Relaxed structures from a DFT study of an adlayer of EtCp on Rh(211)

They can include metastable forms and reference structures, such as a clean host or a free molecule. Learned potentials proposed many of the starting structures, and made any amorphous part.

A slab (C21H27Rh120), relaxed in rev-vdW-DF2 with the first 60 atoms held:
168
Lattice="13.4753 0 0 -2.6951 13.2031 0 0 0 30" pbc="T T F"
Rh 6.738 0 6
Rh -0.27 1.32 6
Rh 6.199 2.641 6
Rh -0.808 3.961 6
Rh 5.66 5.281 6
Rh -1.347 6.601 6
Rh 5.121 7.922 6
Rh -1.887 9.242 6
Rh 4.582 10.562 6
Rh -2.426 11.883 6
Rh 2.156 0.44 6.778
Rh 8.624 1.76 6.778
Rh 1.617 3.081 6.778
Rh 8.085 4.401 6.778
Rh 1.078 5.721 6.778
Rh 7.546 7.042 6.778
Rh 0.539 8.362 6.778
Rh 7.007 9.682 6.778
Rh 0 11.002 6.778
Rh 6.468 12.323 6.778
Rh 11.05 0.88 7.556
Rh 4.043 2.2 7.556
Rh 10.511 3.521 7.556
Rh 3.504 4.841 7.556
Rh 9.972 6.161 7.556
Rh 2.965 7.482 7.556
Rh 9.433 8.802 7.556
Rh 2.426 10.122 7.556
Rh 8.894 11.443 7.556
Rh 1.887 12.763 7.556
Rh 0 0 8.334
Rh 6.468 1.32 8.334
Rh -0.539 2.641 8.334
Rh 5.929 3.961 8.334
Rh -1.078 5.281 8.334
Rh 5.39 6.601 8.334
Rh -1.617 7.922 8.334
Rh 4.851 9.242 8.334
Rh -2.156 10.562 8.334
Rh 4.312 11.883 8.334
Rh 8.894 0.44 9.112
Rh 1.887 1.76 9.112
Rh 8.355 3.081 9.112
Rh 1.347 4.401 9.112
Rh 7.816 5.721 9.112
Rh 0.808 7.042 9.112
Rh 7.277 8.362 9.112
Rh 0.27 9.682 9.112
Rh 6.738 11.002 9.112
Rh -0.269 12.323 9.112
Rh 4.312 0.88 9.89
Rh 10.78 2.2 9.89
Rh 3.773 3.521 9.89
Rh 10.241 4.841 9.89
Rh 3.234 6.161 9.89
Rh 9.702 7.482 9.89
Rh 2.695 8.802 9.89
Rh 9.163 10.122 9.89
Rh 2.156 11.443 9.89
Rh 8.624 12.763 9.89
Rh 6.179 2.639 10.649
Rh 12.643 3.964 10.648
Rh 13.181 1.315 10.656
Rh 5.641 5.283 10.657
Rh 12.109 6.605 10.664
Rh 5.108 7.92 10.663
Rh 11.576 9.239 10.664
Rh 4.572 10.555 10.663
Rh 11.032 11.868 10.664
Rh 4.025 13.198 10.656
Rh 2.13 0.424 11.396
Rh 8.601 1.748 11.393
Rh 1.59 3.073 11.392
Rh 8.055 4.4 11.4
Rh 1.047 5.729 11.397
Rh 7.522 7.049 11.418
Rh 0.521 8.372 11.416
Rh 7.002 9.673 11.42
Rh -0.012 10.986 11.414
Rh 6.458 12.311 11.396
Rh 11.049 0.875 12.207
Rh 4.04 2.187 12.175
Rh 10.506 3.514 12.198
Rh 3.498 4.85 12.172
Rh 9.973 6.17 12.193
Rh 2.965 7.506 12.198
Rh 9.437 8.808 12.194
Rh 2.431 10.123 12.188
Rh 8.902 11.441 12.242
Rh 1.891 12.745 12.192
Rh -0.001 -0.001 13.001
Rh 6.462 1.322 13.031
Rh -0.54 2.651 12.996
Rh 5.917 3.955 13.032
Rh -1.079 5.282 13.031
Rh 5.382 6.607 13.042
Rh -1.61 7.931 13.036
Rh 4.858 9.251 13.035
Rh -2.145 10.561 13.041
Rh 4.314 11.881 13.028
Rh 8.843 0.44 13.679
Rh 1.857 1.766 13.709
Rh 8.335 3.068 13.688
Rh 1.333 4.394 13.691
Rh 7.79 5.683 13.674
Rh 0.796 7.009 13.684
Rh 6.715 11.026 13.685
Rh -0.292 12.351 13.683
Rh 7.22 8.342 13.827
Rh 0.218 9.681 13.849
Rh 4.261 0.911 14.41
Rh 3.717 3.515 14.406
Rh 10.193 4.817 14.399
Rh 3.184 6.118 14.409
Rh 10.735 2.212 14.501
Rh 9.631 7.438 14.459
Rh 2.643 8.768 14.471
Rh 9.1 10.098 14.482
Rh 2.099 11.447 14.452
Rh 8.58 12.783 14.505
H 0.879 1.502 15.623
C 7.369 8.31 15.982
C 0.407 9.775 16.01
H 5.559 0.528 16.303
C 8.423 7.306 16.255
H 6.329 8.11 16.265
C 1.457 8.768 16.285
H -0.633 9.597 16.307
C 7.993 9.62 16.274
C 1.039 11.088 16.287
H 11.096 5.507 16.352
C 10.476 0.071 16.472
C 10.148 1.508 16.472
H 0.355 3.776 16.5
H 8.184 6.273 16.515
C 2.692 9.45 16.55
C 12.468 1.289 16.581
C 11.387 2.234 16.58
H 1.228 7.746 16.589
C 9.658 7.97 16.585
C 9.385 9.415 16.56
H 7.407 10.479 16.598
C 2.44 10.9 16.57
H 0.456 11.962 16.584
C 9.216 13.163 16.56
C 0.434 1.609 16.666
H 9.168 1.893 16.756
H 4.372 11.77 16.779
H 7.064 12.519 16.795
H 11.494 3.272 16.887
H 9.779 12.286 16.878
H 11.758 7.842 16.956
H 3.566 9.008 17.033
H 10.04 10.125 17.07
H 0.954 0.826 17.244
C 0.768 3.007 17.175
H 1.858 3.152 17.201
C 5.64 0.099 17.328
C 3.384 11.843 17.27
C 10.938 5.895 17.386
C 10.825 7.413 17.36
H 4.667 0.217 17.827
H 10.038 5.417 17.802
H 6.376 0.712 17.87
H 11.805 5.575 17.984
H 0.368 3.176 18.187
H 3.529 11.467 18.302
H 10.745 7.789 18.4

A slab (C21H27Rh120), relaxed in rev-vdW-DF2 with the first 60 atoms held:
168
Lattice="13.4753 0 0 -2.6951 13.2031 0 0 0 30" pbc="T T F"
Rh 6.738 0 6
Rh -0.27 1.32 6
Rh 6.199 2.641 6
Rh -0.808 3.961 6
Rh 5.66 5.281 6
Rh -1.347 6.601 6
Rh 5.121 7.922 6
Rh -1.887 9.242 6
Rh 4.582 10.562 6
Rh -2.426 11.883 6
Rh 2.156 0.44 6.778
Rh 8.624 1.76 6.778
Rh 1.617 3.081 6.778
Rh 8.085 4.401 6.778
Rh 1.078 5.721 6.778
Rh 7.546 7.042 6.778
Rh 0.539 8.362 6.778
Rh 7.007 9.682 6.778
Rh 0 11.002 6.778
Rh 6.468 12.323 6.778
Rh 11.05 0.88 7.556
Rh 4.043 2.2 7.556
Rh 10.511 3.521 7.556
Rh 3.504 4.841 7.556
Rh 9.972 6.161 7.556
Rh 2.965 7.482 7.556
Rh 9.433 8.802 7.556
Rh 2.426 10.122 7.556
Rh 8.894 11.443 7.556
Rh 1.887 12.763 7.556
Rh 0 0 8.334
Rh 6.468 1.32 8.334
Rh -0.539 2.641 8.334
Rh 5.929 3.961 8.334
Rh -1.078 5.281 8.334
Rh 5.39 6.601 8.334
Rh -1.617 7.922 8.334
Rh 4.851 9.242 8.334
Rh -2.156 10.562 8.334
Rh 4.312 11.883 8.334
Rh 8.894 0.44 9.112
Rh 1.887 1.76 9.112
Rh 8.355 3.081 9.112
Rh 1.347 4.401 9.112
Rh 7.816 5.721 9.112
Rh 0.808 7.042 9.112
Rh 7.277 8.362 9.112
Rh 0.27 9.682 9.112
Rh 6.738 11.002 9.112
Rh -0.269 12.323 9.112
Rh 4.312 0.88 9.89
Rh 10.78 2.2 9.89
Rh 3.773 3.521 9.89
Rh 10.241 4.841 9.89
Rh 3.234 6.161 9.89
Rh 9.702 7.482 9.89
Rh 2.695 8.802 9.89
Rh 9.163 10.122 9.89
Rh 2.156 11.443 9.89
Rh 8.624 12.763 9.89
Rh 13.191 1.314 10.654
Rh 6.184 2.639 10.656
Rh 12.646 3.954 10.665
Rh 5.643 5.283 10.662
Rh 12.103 6.602 10.66
Rh 5.107 7.921 10.655
Rh 11.57 9.24 10.659
Rh 4.566 10.556 10.658
Rh 11.032 11.883 10.663
Rh 4.025 13.2 10.654
Rh 2.128 0.449 11.423
Rh 8.611 1.765 11.388
Rh 1.6 3.064 11.424
Rh 8.072 4.407 11.394
Rh 1.052 5.705 11.398
Rh 7.524 7.046 11.426
Rh 0.519 8.356 11.386
Rh 6.986 9.667 11.419
Rh -0.025 11.008 11.391
Rh 6.442 12.314 11.398
Rh 11.048 0.889 12.201
Rh 4.041 2.197 12.183
Rh 10.514 3.529 12.209
Rh 3.512 4.82 12.197
Rh 9.975 6.165 12.237
Rh 2.964 7.468 12.177
Rh 9.434 8.796 12.189
Rh 2.421 10.131 12.175
Rh 8.898 11.44 12.19
Rh 1.884 12.78 12.188
Rh 0.007 0.006 13.038
Rh 6.472 1.323 13.028
Rh -0.529 2.638 13.011
Rh 5.93 3.96 13.025
Rh 12.389 5.297 13.009
Rh 5.386 6.604 13.035
Rh -1.611 7.93 13.04
Rh 4.843 9.242 13.039
Rh -2.154 10.556 13.03
Rh 4.299 11.895 13.032
Rh 8.872 0.443 13.686
Rh 8.304 3.063 13.674
Rh 1.318 4.426 13.7
Rh 7.795 5.697 13.68
Rh 0.791 7.053 13.692
Rh 0.253 9.671 13.693
Rh 6.698 11.03 13.675
Rh -0.283 12.287 13.682
Rh 7.21 8.365 13.838
Rh 1.841 1.762 13.87
Rh 3.178 6.189 14.413
Rh 2.638 8.793 14.41
Rh 9.084 10.138 14.444
Rh 2.108 11.393 14.405
Rh 8.57 12.769 14.402
Rh 4.271 0.836 14.45
Rh 10.746 2.183 14.49
Rh 3.734 3.522 14.451
Rh 10.167 4.809 14.524
Rh 9.632 7.481 14.471
H 0.182 4.255 15.744
C 2.102 1.843 16.041
C 7.376 8.476 16.001
C 3.123 0.8 16.284
C 2.791 3.13 16.324
H 4.678 5.701 16.287
H -0.633 6.553 16.299
C 8.462 7.51 16.281
H 6.343 8.26 16.298
C 7.965 9.812 16.263
H 9.772 12.508 16.286
H 1.065 1.683 16.361
C 9.904 2.532 16.441
C 9.428 3.928 16.439
C 4.388 1.432 16.532
C 11.342 2.577 16.549
C 9.672 8.239 16.54
H 7.35 10.672 16.532
C 4.188 2.886 16.562
C 11.746 3.962 16.607
C 10.57 4.781 16.636
H 8.256 6.491 16.612
C 9.368 9.676 16.563
H 0.17 12.983 16.569
H 9.271 1.694 16.733
H 6.151 3.688 16.685
H 2.265 4.02 16.667
H 8.398 4.199 16.666
C -0.333 4.444 16.729
H 11.279 10.576 16.844
H 11.988 1.755 16.859
H 5.257 0.953 16.987
H 10.553 5.801 17.011
H 10.572 7.849 17.021
C -0.177 5.919 17.078
H 0.887 6.195 17.133
C 5.191 3.796 17.222
C 4.807 5.27 17.303
C 10.271 10.639 17.291
C 9.81 12.091 17.322
H 0.2 3.8 17.452
H 5.592 5.853 17.808
H 8.813 12.201 17.774
H 3.868 5.419 17.858
H 10.515 12.716 17.891
H -0.642 6.159 18.048
H 5.371 3.41 18.245
H 10.378 10.274 18.332

A slab (C28H36Rh120), relaxed in rev-vdW-DF2 with the first 60 atoms held:
184
Lattice="13.4753 0 0 -2.6951 13.2031 0 0 0 30" pbc="T T F"
Rh 6.738 0 6
Rh -0.27 1.32 6
Rh 6.199 2.641 6
Rh -0.808 3.961 6
Rh 5.66 5.281 6
Rh -1.347 6.601 6
Rh 5.121 7.922 6
Rh -1.887 9.242 6
Rh 4.582 10.562 6
Rh -2.426 11.883 6
Rh 2.156 0.44 6.778
Rh 8.624 1.76 6.778
Rh 1.617 3.081 6.778
Rh 8.085 4.401 6.778
Rh 1.078 5.721 6.778
Rh 7.546 7.042 6.778
Rh 0.539 8.362 6.778
Rh 7.007 9.682 6.778
Rh 0 11.002 6.778
Rh 6.468 12.323 6.778
Rh 11.05 0.88 7.556
Rh 4.043 2.2 7.556
Rh 10.511 3.521 7.556
Rh 3.504 4.841 7.556
Rh 9.972 6.161 7.556
Rh 2.965 7.482 7.556
Rh 9.433 8.802 7.556
Rh 2.426 10.122 7.556
Rh 8.894 11.443 7.556
Rh 1.887 12.763 7.556
Rh 0 0 8.334
Rh 6.468 1.32 8.334
Rh -0.539 2.641 8.334
Rh 5.929 3.961 8.334
Rh -1.078 5.281 8.334
Rh 5.39 6.601 8.334
Rh -1.617 7.922 8.334
Rh 4.851 9.242 8.334
Rh -2.156 10.562 8.334
Rh 4.312 11.883 8.334
Rh 8.894 0.44 9.112
Rh 1.887 1.76 9.112
Rh 8.355 3.081 9.112
Rh 1.347 4.401 9.112
Rh 7.816 5.721 9.112
Rh 0.808 7.042 9.112
Rh 7.277 8.362 9.112
Rh 0.27 9.682 9.112
Rh 6.738 11.002 9.112
Rh -0.269 12.323 9.112
Rh 4.312 0.88 9.89
Rh 10.78 2.2 9.89
Rh 3.773 3.521 9.89
Rh 10.241 4.841 9.89
Rh 3.234 6.161 9.89
Rh 9.702 7.482 9.89
Rh 2.695 8.802 9.89
Rh 9.163 10.122 9.89
Rh 2.156 11.443 9.89
Rh 8.624 12.763 9.89
Rh 13.192 1.313 10.653
Rh 6.181 2.637 10.656
Rh 12.645 3.955 10.664
Rh 5.641 5.284 10.659
Rh 12.106 6.608 10.666
Rh 5.105 7.921 10.659
Rh 11.576 9.241 10.663
Rh 4.573 10.555 10.657
Rh 11.036 11.879 10.668
Rh 4.026 13.199 10.654
Rh 2.134 0.438 11.427
Rh 8.609 1.762 11.386
Rh 1.601 3.063 11.418
Rh 8.071 4.406 11.393
Rh 1.051 5.717 11.4
Rh 7.525 7.045 11.423
Rh 0.522 8.382 11.425
Rh 6.997 9.667 11.414
Rh -0.015 10.994 11.422
Rh 6.449 12.312 11.395
Rh 11.049 0.884 12.199
Rh 4.04 2.195 12.182
Rh 10.511 3.525 12.211
Rh 3.508 4.832 12.191
Rh 9.975 6.165 12.241
Rh 2.959 7.497 12.197
Rh 9.437 8.796 12.196
Rh 2.427 10.125 12.18
Rh 8.903 11.434 12.197
Rh 1.886 12.767 12.203
Rh 0.001 0.009 13.037
Rh 6.468 1.317 13.029
Rh 12.934 2.637 13.012
Rh 5.927 3.959 13.022
Rh 12.379 5.286 13.013
Rh 5.384 6.607 13.035
Rh -1.619 7.927 13.031
Rh 4.848 9.252 13.033
Rh 11.317 10.554 13.026
Rh 4.31 11.889 13.018
Rh 8.873 0.435 13.681
Rh 8.297 3.058 13.669
Rh 1.307 4.415 13.693
Rh 7.789 5.697 13.675
Rh 0.786 7.008 13.673
Rh 6.705 11.027 13.676
Rh -0.295 12.321 13.669
Rh 7.212 8.362 13.824
Rh 1.825 1.774 13.865
Rh 0.227 9.668 13.884
Rh 4.258 0.874 14.45
Rh 3.727 3.531 14.444
Rh 3.185 6.153 14.402
Rh 2.18 11.435 14.428
Rh 8.572 12.764 14.403
Rh 10.722 2.165 14.495
Rh 10.156 4.798 14.521
Rh 9.627 7.474 14.486
Rh 2.654 8.758 14.48
Rh 9.087 10.133 14.472
H 0.113 4.097 15.888
C 2.076 1.901 16.03
C 7.327 8.436 15.974
C 0.189 9.003 15.976
C 0.19 10.435 16.015
H -0.701 8.385 16.095
H 4.918 10.91 16.091
H -0.705 11.048 16.128
C 3.096 0.863 16.272
H 1.04 1.733 16.347
C 2.761 3.189 16.314
H 4.589 5.768 16.32
C 8.406 7.466 16.269
H 6.29 8.216 16.255
C 1.556 8.55 16.314
C 7.913 9.768 16.256
H 10.006 12.401 16.293
C 9.743 2.491 16.398
C 9.353 3.914 16.393
C 1.544 10.903 16.355
C 4.361 1.494 16.528
C 2.376 9.709 16.549
H 7.299 10.629 16.518
H 9.042 1.688 16.628
C 11.169 2.441 16.608
C 4.157 2.948 16.559
H 2.232 4.083 16.642
H 8.335 4.239 16.605
C 10.54 4.69 16.646
H 8.194 6.443 16.582
C 9.608 8.191 16.571
C 9.302 9.629 16.603
H 0.124 13.06 16.578
H 6.11 3.78 16.673
C 11.656 3.791 16.693
H -0.55 6.324 16.701
H 1.755 7.573 16.756
H 11.742 1.576 16.941
C -0.4 4.173 16.882
H 5.228 1.019 16.994
H 10.569 5.708 17.026
H 1.701 11.79 16.977
H 10.481 7.79 17.092
C 4.553 10.908 17.133
C 5.155 3.862 17.222
H 4.175 8.771 17.222
C 4.748 5.329 17.33
H 11.188 10.382 17.252
H 4.034 11.865 17.296
C 9.805 12.048 17.329
C -0.189 5.58 17.427
C 3.63 9.716 17.382
H 0.091 3.421 17.524
C 10.12 10.561 17.457
H 0.88 5.771 17.599
H 8.75 12.262 17.566
H 5.534 5.921 17.823
H 5.416 10.877 17.816
H 3.818 5.453 17.907
H 10.43 12.645 18.012
H 5.354 3.465 18.238
H -0.716 5.733 18.382
H 3.32 9.715 18.447
H 9.969 10.254 18.512

A slab (C28H36Rh120), relaxed in rev-vdW-DF2 with the first 60 atoms held:
184
Lattice="13.4753 0 0 -2.6951 13.2031 0 0 0 30" pbc="T T F"
Rh 6.738 0 6
Rh -0.27 1.32 6
Rh 6.199 2.641 6
Rh -0.808 3.961 6
Rh 5.66 5.281 6
Rh -1.347 6.601 6
Rh 5.121 7.922 6
Rh -1.887 9.242 6
Rh 4.582 10.562 6
Rh -2.426 11.883 6
Rh 2.156 0.44 6.778
Rh 8.624 1.76 6.778
Rh 1.617 3.081 6.778
Rh 8.085 4.401 6.778
Rh 1.078 5.721 6.778
Rh 7.546 7.042 6.778
Rh 0.539 8.362 6.778
Rh 7.007 9.682 6.778
Rh 0 11.002 6.778
Rh 6.468 12.323 6.778
Rh 11.05 0.88 7.556
Rh 4.043 2.2 7.556
Rh 10.511 3.521 7.556
Rh 3.504 4.841 7.556
Rh 9.972 6.161 7.556
Rh 2.965 7.482 7.556
Rh 9.433 8.802 7.556
Rh 2.426 10.122 7.556
Rh 8.894 11.443 7.556
Rh 1.887 12.763 7.556
Rh 0 0 8.334
Rh 6.468 1.32 8.334
Rh -0.539 2.641 8.334
Rh 5.929 3.961 8.334
Rh -1.078 5.281 8.334
Rh 5.39 6.601 8.334
Rh -1.617 7.922 8.334
Rh 4.851 9.242 8.334
Rh -2.156 10.562 8.334
Rh 4.312 11.883 8.334
Rh 8.894 0.44 9.112
Rh 1.887 1.76 9.112
Rh 8.355 3.081 9.112
Rh 1.347 4.401 9.112
Rh 7.816 5.721 9.112
Rh 0.808 7.042 9.112
Rh 7.277 8.362 9.112
Rh 0.27 9.682 9.112
Rh 6.738 11.002 9.112
Rh -0.269 12.323 9.112
Rh 4.312 0.88 9.89
Rh 10.78 2.2 9.89
Rh 3.773 3.521 9.89
Rh 10.241 4.841 9.89
Rh 3.234 6.161 9.89
Rh 9.702 7.482 9.89
Rh 2.695 8.802 9.89
Rh 9.163 10.122 9.89
Rh 2.156 11.443 9.89
Rh 8.624 12.763 9.89
Rh 6.72 0.003 10.664
Rh 13.191 1.317 10.658
Rh 6.186 2.638 10.662
Rh 12.656 3.956 10.656
Rh 5.643 5.277 10.668
Rh 12.111 6.604 10.664
Rh 5.106 7.918 10.658
Rh 11.577 9.239 10.661
Rh 4.571 10.557 10.656
Rh 11.034 11.879 10.666
Rh 2.135 0.436 11.42
Rh 8.606 1.779 11.422
Rh 1.603 3.064 11.409
Rh 8.07 4.391 11.426
Rh 1.054 5.717 11.399
Rh 7.525 7.037 11.421
Rh 0.522 8.38 11.42
Rh 6.993 9.664 11.41
Rh -0.014 10.993 11.424
Rh 6.444 12.318 11.398
Rh 11.047 0.889 12.195
Rh 4.043 2.198 12.194
Rh 10.509 3.523 12.181
Rh 3.508 4.83 12.199
Rh 9.969 6.171 12.214
Rh 2.962 7.493 12.199
Rh 9.434 8.799 12.193
Rh 2.425 10.125 12.183
Rh 8.899 11.43 12.198
Rh 1.884 12.773 12.218
Rh 13.468 0.005 13.031
Rh 6.459 1.323 13.027
Rh 12.924 2.648 13.03
Rh 5.922 3.95 13.03
Rh 12.386 5.281 13.022
Rh 5.385 6.607 13.032
Rh 11.85 7.925 13.024
Rh 4.841 9.249 13.031
Rh 11.313 10.553 13.027
Rh 4.301 11.88 13.018
Rh 8.868 0.405 13.668
Rh 1.309 4.42 13.674
Rh 7.788 5.712 13.668
Rh 0.783 7.009 13.669
Rh 6.702 11.019 13.674
Rh -0.299 12.315 13.666
Rh 1.813 1.763 13.808
Rh 7.207 8.364 13.814
Rh 8.303 3.058 13.896
Rh 0.22 9.661 13.886
Rh 10.252 4.824 14.433
Rh 3.19 6.154 14.403
Rh 2.161 11.43 14.439
Rh 8.58 12.752 14.401
Rh 4.227 0.879 14.486
Rh 10.732 2.151 14.479
Rh 3.686 3.526 14.481
Rh 9.622 7.477 14.482
Rh 2.651 8.758 14.484
Rh 9.086 10.125 14.479
C 1.885 1.839 15.953
C 8.267 2.326 15.984
C 8.273 3.758 16.028
C 7.297 8.443 15.961
C 0.179 8.925 15.97
C 0.151 10.357 16.008
H 7.381 1.7 16.097
H -0.693 8.278 16.076
H 4.891 10.882 16.088
H -0.753 10.954 16.128
C 2.947 0.854 16.246
H 0.843 1.629 16.221
H 7.382 4.373 16.158
C 8.351 7.447 16.248
H 6.254 8.243 16.236
C 9.632 1.867 16.314
C 2.482 3.161 16.252
H 4.497 5.786 16.344
C 1.552 8.497 16.313
C 7.912 9.758 16.259
C 1.498 10.853 16.35
H 10.006 12.346 16.325
C 9.635 4.224 16.351
C 10.465 3.021 16.536
H 1.869 4.025 16.517
H 8.111 6.427 16.544
H 7.314 10.628 16.532
H 0.017 13.038 16.546
C 4.155 1.555 16.577
C 3.866 3 16.614
C 9.567 8.134 16.576
C 9.293 9.581 16.615
C 2.352 9.672 16.551
H 9.826 0.877 16.736
H 1.76 7.519 16.753
H 12.402 3.833 16.947
H 9.797 5.107 16.981
H 1.63 11.738 16.981
H 5.009 1.126 17.107
H 12.286 2.079 17.135
H 10.42 7.694 17.099
C 4.519 10.897 17.127
H 5.755 3.767 17.234
H 4.154 8.76 17.248
C 11.75 3.025 17.319
H 11.188 10.304 17.274
H 3.991 11.853 17.267
C 4.349 5.41 17.381
C 3.601 9.703 17.39
C 9.826 11.988 17.362
C 4.691 3.926 17.47
C 10.123 10.496 17.478
H 8.78 12.215 17.624
H 3.305 5.605 17.672
H 5.377 10.884 17.816
H 4.997 6.006 18.043
H 10.472 12.575 18.035
H 4.572 3.594 18.521
H 3.286 9.717 18.454
H 9.966 10.181 18.53
C 11.506 3.193 18.827
H 10.996 4.143 19.044
H 10.878 2.377 19.216
H 12.458 3.185 19.379

A slab (C28H36Rh120), relaxed in rev-vdW-DF2 with the first 60 atoms held:
184
Lattice="13.4753 0 0 -2.6951 13.2031 0 0 0 30" pbc="T T F"
Rh 6.738 0 6
Rh -0.27 1.32 6
Rh 6.199 2.641 6
Rh -0.808 3.961 6
Rh 5.66 5.281 6
Rh -1.347 6.601 6
Rh 5.121 7.922 6
Rh -1.887 9.242 6
Rh 4.582 10.562 6
Rh -2.426 11.883 6
Rh 2.156 0.44 6.778
Rh 8.624 1.76 6.778
Rh 1.617 3.081 6.778
Rh 8.085 4.401 6.778
Rh 1.078 5.721 6.778
Rh 7.546 7.042 6.778
Rh 0.539 8.362 6.778
Rh 7.007 9.682 6.778
Rh 0 11.002 6.778
Rh 6.468 12.323 6.778
Rh 11.05 0.88 7.556
Rh 4.043 2.2 7.556
Rh 10.511 3.521 7.556
Rh 3.504 4.841 7.556
Rh 9.972 6.161 7.556
Rh 2.965 7.482 7.556
Rh 9.433 8.802 7.556
Rh 2.426 10.122 7.556
Rh 8.894 11.443 7.556
Rh 1.887 12.763 7.556
Rh 0 0 8.334
Rh 6.468 1.32 8.334
Rh -0.539 2.641 8.334
Rh 5.929 3.961 8.334
Rh -1.078 5.281 8.334
Rh 5.39 6.601 8.334
Rh -1.617 7.922 8.334
Rh 4.851 9.242 8.334
Rh -2.156 10.562 8.334
Rh 4.312 11.883 8.334
Rh 8.894 0.44 9.112
Rh 1.887 1.76 9.112
Rh 8.355 3.081 9.112
Rh 1.347 4.401 9.112
Rh 7.816 5.721 9.112
Rh 0.808 7.042 9.112
Rh 7.277 8.362 9.112
Rh 0.27 9.682 9.112
Rh 6.738 11.002 9.112
Rh -0.269 12.323 9.112
Rh 4.312 0.88 9.89
Rh 10.78 2.2 9.89
Rh 3.773 3.521 9.89
Rh 10.241 4.841 9.89
Rh 3.234 6.161 9.89
Rh 9.702 7.482 9.89
Rh 2.695 8.802 9.89
Rh 9.163 10.122 9.89
Rh 2.156 11.443 9.89
Rh 8.624 12.763 9.89
Rh 13.19 1.322 10.658
Rh 6.175 2.642 10.657
Rh 12.653 3.955 10.652
Rh 5.642 5.28 10.659
Rh 12.109 6.594 10.662
Rh 5.104 7.924 10.664
Rh 11.568 9.242 10.653
Rh 4.568 10.556 10.655
Rh 11.033 11.881 10.656
Rh 4.023 13.195 10.665
Rh 2.143 0.444 11.394
Rh 8.6 1.75 11.398
Rh 1.598 3.084 11.424
Rh 8.07 4.404 11.388
Rh 1.067 5.707 11.418
Rh 7.53 7.047 11.394
Rh 0.517 8.351 11.398
Rh 6.985 9.688 11.43
Rh -0.013 11.005 11.388
Rh 6.455 12.307 11.423
Rh 11.057 0.875 12.187
Rh 4.047 2.203 12.235
Rh 10.508 3.528 12.195
Rh 3.506 4.834 12.192
Rh 9.976 6.168 12.205
Rh 2.975 7.475 12.194
Rh 9.437 8.803 12.224
Rh 2.426 10.133 12.196
Rh 8.894 11.436 12.184
Rh 1.891 12.769 12.209
Rh 0.003 -0.001 13.02
Rh 6.458 1.335 13.006
Rh -0.538 2.644 13.034
Rh 5.934 3.963 13.036
Rh -1.071 5.279 13.007
Rh 5.389 6.601 13.025
Rh 11.85 7.936 13.002
Rh 4.853 9.25 13.048
Rh -2.148 10.562 13.029
Rh 4.321 11.88 13.011
Rh 8.857 0.462 13.694
Rh 1.87 1.736 13.679
Rh 8.339 3.083 13.687
Rh 7.768 5.705 13.673
Rh 0.773 7.064 13.691
Rh 7.26 8.343 13.681
Rh 0.256 9.684 13.688
Rh -0.32 12.303 13.674
Rh 1.296 4.398 13.835
Rh 6.686 11.014 13.884
Rh 10.728 2.205 14.399
Rh 2.635 8.799 14.404
Rh 8.581 12.785 14.435
Rh 4.241 0.844 14.521
Rh 3.722 3.515 14.475
Rh 10.207 4.818 14.49
Rh 3.17 6.182 14.463
Rh 9.641 7.45 14.507
Rh 9.123 10.117 14.452
Rh 2.121 11.417 14.492
H 7.713 0.235 15.759
H -0.396 6.843 15.759
C 1.463 4.453 15.988
H 5.819 7.109 16.126
C 6.98 11.15 16.056
H 12.071 1.9 16.299
H 6.955 2.53 16.341
C 2.56 3.499 16.28
H 0.434 4.219 16.287
C 2.045 5.786 16.255
C 8.039 10.146 16.301
C 7.628 12.463 16.314
C 9.323 5.179 16.42
C 8.89 6.587 16.404
H -1.114 9.127 16.376
H 5.953 10.957 16.389
C 1.247 11.768 16.432
C 0.796 13.17 16.428
H 1.466 6.656 16.544
C 9.287 10.83 16.511
C 9.036 12.274 16.538
H 9.774 0.143 16.633
C 4.647 0.799 16.636
H 2.363 2.477 16.602
C 3.76 4.24 16.568
C 10.758 5.182 16.571
C 3.429 5.669 16.594
C 11.193 6.554 16.635
H 7.871 6.889 16.612
C 10.047 7.407 16.624
H 7.808 9.135 16.635
C 2.683 11.784 16.566
H -2.514 13.174 16.618
C 3.111 13.16 16.628
H 2.464 0.252 16.653
H 8.657 4.364 16.699
H 0.593 10.943 16.713
C 7.209 0.413 16.751
C -0.882 7.004 16.761
H 11.374 4.342 16.896
H 3.311 10.947 16.877
H 4.645 1.819 17.009
H 10.05 8.427 16.997
H 10.189 10.409 16.96
C 7.389 1.88 17.122
H 4.653 3.847 17.057
C 12.71 0.016 17.187
H 8.46 2.126 17.194
C 5.638 6.792 17.168
C -0.69 8.464 17.151
H 0.383 8.698 17.232
C 12.254 1.466 17.308
H 6.129 5.816 17.313
H 3.667 7.676 17.257
C 4.144 6.695 17.428
H -0.353 6.328 17.455
H 5.043 12.956 17.461
H 13.027 2.081 17.794
H 11.327 1.556 17.895
H 6.109 7.515 17.853
H 6.918 2.119 18.089
H -1.164 8.696 18.119
H 10.247 12.824 18.197
H 3.971 6.441 18.494
